Relaxed surfaces of AlZrTe (P4/nmm)

Miller indices refer to the conventional cell with roughly a = 4.0 Å, c = 8.3 Å. A slab's termination, or an adsorbate's site, needn't be the most stable one. Unless it was free, the lattice is the bulk crystal's, which may come from another functional.

A (001) slab (4 Al, 4 Te and 4 Zr atoms), relaxed in r2SCAN:
12
Lattice="3.896 0 0 0 3.896 0 0 0 30.4571" pbc="T T F"
Te 2.922 2.922 7.405
Zr 0.974 0.974 8.496
Al 2.922 0.974 10.791
Al 0.974 2.922 10.791
Zr 2.922 2.922 13.078
Te 0.974 0.974 14.063
Te 2.922 2.922 16.394
Zr 0.974 0.974 17.379
Al 2.922 0.974 19.666
Al 0.974 2.922 19.666
Zr 2.922 2.922 21.961
Te 0.974 0.974 23.052
